Relaxed structures: Sc4Co3Zn

In Sc4Co3Zn, one Zn atom in 4 was replaced by Cu or Cd. All runs used one cell of 32 atoms, in which the atoms and the lattice relaxed.

Cu substituting for Zn in Sc4Co3Zn (P4/mmm), 1 in 4, spin-polarized, relaxed in r2SCAN:
{"group": "I4/mmm", "cell": {"a": 6.344, "c": 25.791}, "sites": [["Co", "4d", 0, 0.5, 0.25], ["Co", "4e", 0, 0, 0.1265], ["Co", "4e", 0, 0, 0.25], ["Co", "4e", 0, 0, 0.3726], ["Co", "8g", 0, 0.5, 0.1268], ["Cu", "2b", 0, 0, 0.5], ["Sc", "16m", 0.2491, 0.2491, 0.4302], ["Sc", "16m", 0.2499, 0.2499, 0.1899], ["Zn", "2a", 0, 0, 0], ["Zn", "4c", 0, 0.5, 0]]}

Cu substituting for Zn in Sc4Co3Zn (P4/mmm), 1 in 4, spin-polarized, relaxed in PBEsol:
{"group": "I4/mmm", "cell": {"a": 6.186, "c": 25.63}, "sites": [["Co", "4d", 0, 0.5, 0.25], ["Co", "4e", 0, 0, 0.1285], ["Co", "4e", 0, 0, 0.25], ["Co", "4e", 0, 0, 0.3702], ["Co", "8g", 0, 0.5, 0.1289], ["Cu", "2b", 0, 0, 0.5], ["Sc", "16m", 0.2483, 0.2483, 0.4289], ["Sc", "16m", 0.2498, 0.2498, 0.1903], ["Zn", "2a", 0, 0, 0], ["Zn", "4c", 0, 0.5, 0]]}

Cd substituting for Zn in Sc4Co3Zn (P4/mmm), 1 in 4, spin-polarized, relaxed in r2SCAN:
{"group": "I4/mmm", "cell": {"a": 6.337, "c": 26.411}, "sites": [["Cd", "2b", 0, 0, 0.5], ["Co", "4d", 0, 0.5, 0.25], ["Co", "4e", 0, 0, 0.1296], ["Co", "4e", 0, 0, 0.2499], ["Co", "4e", 0, 0, 0.3717], ["Co", "8g", 0, 0.5, 0.1289], ["Sc", "16m", 0.2468, 0.2468, 0.0735], ["Sc", "16m", 0.2496, 0.2496, 0.3089], ["Zn", "2a", 0, 0, 0], ["Zn", "4c", 0, 0.5, 0]]}

Cd substituting for Zn in Sc4Co3Zn (P4/mmm), 1 in 4, spin-polarized, relaxed in PBEsol:
{"group": "I4/mmm", "cell": {"a": 6.191, "c": 26.117}, "sites": [["Cd", "2b", 0, 0, 0.5], ["Co", "4d", 0, 0.5, 0.25], ["Co", "4e", 0, 0, 0.1316], ["Co", "4e", 0, 0, 0.2498], ["Co", "4e", 0, 0, 0.3694], ["Co", "8g", 0, 0.5, 0.1311], ["Sc", "16m", 0.2474, 0.2474, 0.0748], ["Sc", "16m", 0.2496, 0.2496, 0.3085], ["Zn", "2a", 0, 0, 0], ["Zn", "4c", 0, 0.5, 0]]}
